Relaxed structures: R-3m RbTbS2(10-14) on R-3 CaPtF6(01-12)

3 cells of RbTbS2(10-14) on 4 of CaPtF6(01-12), with [12-3-1] along [2-1-10]; the film is strained by +4.5% and +2.9% in the plane and −1.3% along its normal. The learned potential PET-MAD placed the film on the substrate, for up to three pairs of terminations. DFT then relaxed up to 6 Å on each side of the interface, with the rest of the substrate held and the rest of the film rigid, and the same atoms of each slab alone.

The interface (20 Ca, 120 F, 20 Pt, 21 Rb, 42 S and 21 Tb atoms), relaxed in r2SCAN+rVV10:
244
Lattice="-10.1351 0 0 -5.0675 -11.555 0 0 0 51.84" pbc="T T F"
F -11.739 -11.337 6.638
F -6.671 -11.337 6.638
F -11.739 -5.56 6.638
F -6.671 -5.56 6.638
F -14.137 -10.746 7.707
F -9.07 -10.746 7.707
F -13.318 -7.641 7.656
F -8.251 -7.641 7.656
F -9.07 -4.968 7.707
F -4.002 -4.968 7.707
F -8.251 -1.863 7.656
F -3.183 -1.863 7.656
Pt -12.578 -5.953 8.302
Pt -7.51 -5.953 8.302
Pt -7.51 -0.176 8.302
Pt -2.443 -0.176 8.302
Ca -9.995 -8.871 8.43
Ca -4.927 -8.871 8.43
Ca -9.995 -3.094 8.43
Ca -4.927 -3.094 8.43
F -11.855 -10.045 8.946
F -6.787 -10.045 8.946
F -11.02 -6.949 8.884
F -5.953 -6.949 8.884
F -11.855 -4.268 8.946
F -6.787 -4.268 8.946
F -5.953 -1.172 8.884
F -0.885 -1.172 8.884
F -8.353 -6.371 10.041
F -3.285 -6.371 10.041
F -8.353 -0.594 10.041
F -3.285 -0.594 10.041
F -9.25 -9.228 10.464
F -4.182 -9.228 10.464
F -9.25 -3.45 10.464
F -4.182 -3.45 10.464
F -10.844 -11.252 11.537
F -5.777 -11.252 11.537
F -11.681 -8.59 11.497
F -6.614 -8.59 11.497
F -10.844 -5.474 11.537
F -5.777 -5.474 11.537
F -6.614 -2.812 11.497
F -1.546 -2.812 11.497
Pt -10.135 -9.556 12.163
Pt -5.067 -9.556 12.163
Ca -12.669 -6.667 12.163
Ca -7.601 -6.667 12.163
Pt -10.135 -3.779 12.163
Pt -5.067 -3.779 12.163
Ca -7.601 -0.89 12.163
Ca -2.534 -0.89 12.163
F -13.639 -10.511 12.822
F -8.571 -10.511 12.822
F -9.427 -7.851 12.782
F -4.359 -7.851 12.782
F -8.571 -4.733 12.822
F -3.504 -4.733 12.822
F -9.427 -2.073 12.782
F -4.359 -2.073 12.782
F -10.991 -9.889 13.88
F -5.923 -9.889 13.88
F -10.991 -4.112 13.88
F -5.923 -4.112 13.88
F -11.813 -7 14.23
F -6.746 -7 14.23
F -6.746 -1.223 14.23
F -1.678 -1.223 14.23
F -13.377 -9.039 15.329
F -8.31 -9.039 15.329
F -9.165 -6.379 15.288
F -4.098 -6.379 15.288
F -8.31 -3.261 15.329
F -3.242 -3.261 15.329
F -9.165 -0.602 15.288
F -4.098 -0.602 15.288
Ca -10.135 -10.222 15.947
Ca -5.067 -10.222 15.947
Pt -12.669 -7.334 15.947
Pt -7.601 -7.334 15.947
Ca -10.135 -4.445 15.947
Ca -5.067 -4.445 15.947
Pt -7.601 -1.556 15.947
Pt -2.534 -1.556 15.947
F -11.961 -11.406 16.566
F -6.893 -11.406 16.566
F -11.105 -8.288 16.607
F -6.037 -8.288 16.607
F -11.961 -5.628 16.566
F -6.893 -5.628 16.566
F -11.105 -2.511 16.607
F -6.037 -2.511 16.607
F -8.457 -7.667 17.665
F -3.389 -7.667 17.665
F -8.457 -1.889 17.665
F -3.389 -1.889 17.665
F -14.347 -10.555 18.015
F -9.279 -10.555 18.015
F -9.279 -4.778 18.015
F -4.212 -4.778 18.015
F -11.699 -9.934 19.072
F -6.631 -9.934 19.072
F -10.843 -6.816 19.113
F -5.776 -6.816 19.113
F -11.699 -4.157 19.072
F -6.631 -4.157 19.072
F -5.776 -1.039 19.113
F -0.708 -1.039 19.113
Pt -10.135 -10.891 19.709
Pt -5.105 -10.885 19.69
Ca -12.67 -7.985 19.722
Pt -5.077 -5.114 19.715
Ca -2.538 -2.257 19.738
Ca -7.59 -7.997 19.755
Pt -10.121 -5.121 19.752
Ca -7.538 -2.228 19.852
F -9.433 -9.172 20.264
F -4.391 -9.174 20.257
F -3.497 -6.04 20.33
F -4.43 -3.381 20.315
F -3.499 -0.311 20.273
F -8.547 -6.059 20.38
F -9.36 -3.436 20.369
F -8.697 -0.36 20.448
F -6.096 -11.246 21.307
F -10.967 -11.294 21.427
F -5.994 -5.456 21.399
F -10.807 -5.477 21.534
F -11.774 -8.391 21.713
F -1.537 -2.734 21.739
F -6.546 -8.452 21.773
F -7.717 -1.846 22.297
F -8.466 -10.371 22.452
F -13.624 -10.286 22.676
F -4.04 -7.455 22.743
F -3.83 -1.698 22.704
F -3.715 -4.493 22.827
Ca -9.815 -0.649 22.751
F -8.726 -7.709 23.029
Pt -7.384 -9.085 23.402
Pt -12.782 -8.661 23.358
Pt -2.59 -3.019 23.415
Ca -10.05 -11.471 23.502
Ca -5.469 -5.805 23.558
F -6.068 -10.457 23.822
F -6.258 -3.725 23.788
F -9.126 -3.607 23.778
F -11.325 -9.775 23.971
Ca -9.802 -5.907 23.969
F -11.885 -7.096 24.09
F -1.426 -1.591 24.051
F -11.544 -4.364 24.198
F -6.227 -7.825 24.297
Pt -7.642 -2.505 24.356
F -8.93 -1.067 24.731
F -7.525 -5.692 24.792
F -8.433 -9.754 24.938
F -6.073 -1.379 24.86
F -13.782 -8.937 24.98
F -3.601 -3.104 25.05
Rb -4.874 -10.911 26.574
S -7.931 -2.966 26.598
S -9.846 -6.71 26.742
Rb -11.605 -3.4 26.828
S -11.374 -10.659 26.992
Rb -13.128 -7.328 26.963
Tb -7.291 -5.736 27.043
Tb -9.026 -9.386 27.192
S -4.777 -4.482 27.244
Tb -5.388 -1.642 27.173
S -6.452 -8.242 27.337
S -2.972 -0.478 27.274
S -7.325 -5.496 29.785
S -5.572 -1.727 29.823
S -8.957 -9.389 29.881
Rb -10.655 -6.263 29.947
Rb -8.989 -2.36 29.896
Rb -12.348 -10.136 29.985
Tb -6.39 -8.229 30.026
Tb -4.708 -4.419 29.982
Tb -2.961 -0.52 30.02
S -5.511 -10.909 30.17
S -3.837 -7.071 30.194
S -2.139 -3.214 30.164
S -6.367 -8.243 32.754
S -4.677 -4.392 32.754
S -2.988 -0.54 32.754
Tb -5.492 -10.926 32.951
Rb -9.716 -9.006 32.954
Tb -3.803 -7.075 32.951
Rb -8.027 -5.154 32.954
Tb -2.113 -3.223 32.951
Rb -6.338 -1.302 32.954
S -13.063 -9.764 33.151
S -11.374 -5.912 33.151
S -9.684 -2.06 33.151
S -5.467 -10.964 35.71
S -3.778 -7.113 35.71
S -2.089 -3.261 35.71
Tb -13.038 -9.796 35.907
Rb -7.127 -7.875 35.91
Tb -11.349 -5.944 35.907
Rb -5.438 -4.024 35.91
Tb -9.66 -2.093 35.907
Rb -3.749 -0.172 35.91
S -10.474 -8.633 36.107
S -8.785 -4.781 36.107
S -7.096 -0.93 36.107
S -13.014 -9.834 38.666
S -11.325 -5.982 38.666
S -9.635 -2.13 38.666
Rb -6.228 -10.596 38.866
Tb -10.45 -8.665 38.863
Rb -4.539 -6.745 38.866
Tb -8.761 -4.814 38.863
Rb -2.85 -2.893 38.866
Tb -7.072 -0.962 38.863
S -9.575 -11.354 39.063
S -7.886 -7.503 39.063
S -6.197 -3.651 39.063
S -10.436 -8.67 41.641
S -8.747 -4.819 41.641
S -7.058 -0.967 41.641
Tb -9.593 -11.341 41.83
Rb -13.732 -9.464 41.829
Tb -7.904 -7.49 41.83
Rb -12.043 -5.612 41.829
Tb -6.215 -3.638 41.83
Rb -10.354 -1.76 41.829
S -7 -10.189 41.913
S -5.31 -6.337 41.913
S -3.621 -2.485 41.913
Tb -6.853 -10.259 44.528
Tb -5.164 -6.408 44.528
Tb -3.474 -2.556 44.528
S -9.448 -11.405 44.564
S -7.759 -7.554 44.564
S -6.07 -3.702 44.564
S -4.443 -9.021 44.93
S -2.753 -5.17 44.93
S -1.064 -1.318 44.93
Rb -11.116 -8.323 44.958
Rb -9.427 -4.471 44.958
Rb -7.737 -0.619 44.958

The strained slab of R-3m RbTbS2(10-14) alone (21 Rb, 42 S and 21 Tb atoms), relaxed in r2SCAN+rVV10:
84
Lattice="-10.1351 0 0 -5.0675 -11.555 0 0 0 32" pbc="T T F"
Rb -5.025 -10.9 6.934
Rb -3.333 -7.05 6.942
Rb -1.643 -3.198 6.934
S -11.697 -10.209 6.995
S -10.008 -6.357 6.996
S -8.318 -2.506 6.995
S -6.676 -7.832 7.338
S -4.986 -3.98 7.338
S -3.297 -0.129 7.338
Tb -9.277 -8.977 7.38
Tb -7.588 -5.125 7.38
Tb -5.898 -1.274 7.379
S -9.13 -9.047 9.998
S -7.44 -5.195 9.998
S -5.751 -1.343 9.997
Rb -12.527 -9.783 10.093
Tb -6.531 -7.898 10.082
Rb -10.839 -5.927 10.094
Tb -4.842 -4.046 10.081
Rb -9.15 -2.068 10.093
Tb -3.152 -0.195 10.082
S -5.687 -10.572 10.26
S -3.998 -6.721 10.261
S -2.308 -2.868 10.26
S -6.549 -7.89 12.854
S -4.86 -4.038 12.854
S -3.171 -0.187 12.854
Tb -5.675 -10.573 13.051
Rb -9.899 -8.653 13.054
Tb -3.985 -6.722 13.051
Rb -8.21 -4.801 13.054
Tb -2.296 -2.87 13.051
Rb -6.52 -0.949 13.054
S -13.246 -9.41 13.251
S -11.556 -5.559 13.251
S -9.867 -1.707 13.251
S -5.65 -10.611 15.81
S -3.961 -6.759 15.81
S -2.272 -2.908 15.81
Rb -8.999 -11.374 16.01
Tb -13.221 -9.443 16.007
Rb -7.31 -7.522 16.01
Tb -11.532 -5.591 16.007
Rb -5.621 -3.67 16.01
Tb -9.843 -1.739 16.007
S -10.657 -8.28 16.207
S -8.968 -4.428 16.207
S -7.279 -0.576 16.207
S -13.197 -9.481 18.767
S -11.508 -5.629 18.767
S -9.818 -1.777 18.767
Rb -6.411 -10.243 18.966
Tb -10.633 -8.312 18.963
Rb -4.722 -6.391 18.966
Tb -8.944 -4.46 18.963
Rb -3.033 -2.54 18.966
Tb -7.254 -0.609 18.963
S -9.758 -11.001 19.163
S -8.069 -7.149 19.163
S -6.38 -3.298 19.163
S -10.619 -8.317 21.741
S -8.93 -4.465 21.741
S -7.241 -0.614 21.741
Tb -9.776 -10.988 21.93
Rb -13.915 -9.111 21.93
Tb -8.086 -7.136 21.93
Rb -12.226 -5.259 21.93
Tb -6.397 -3.285 21.93
Rb -10.537 -1.407 21.93
S -7.182 -9.835 22.013
S -5.493 -5.984 22.013
S -3.804 -2.132 22.013
Tb -7.036 -9.906 24.628
Tb -5.346 -6.054 24.628
Tb -3.657 -2.203 24.628
S -9.631 -11.052 24.664
S -7.942 -7.2 24.664
S -6.253 -3.349 24.664
S -4.625 -8.668 25.03
S -2.936 -4.817 25.03
S -1.247 -0.965 25.03
Rb -11.299 -7.97 25.059
Rb -9.61 -4.118 25.059
Rb -7.92 -0.266 25.059
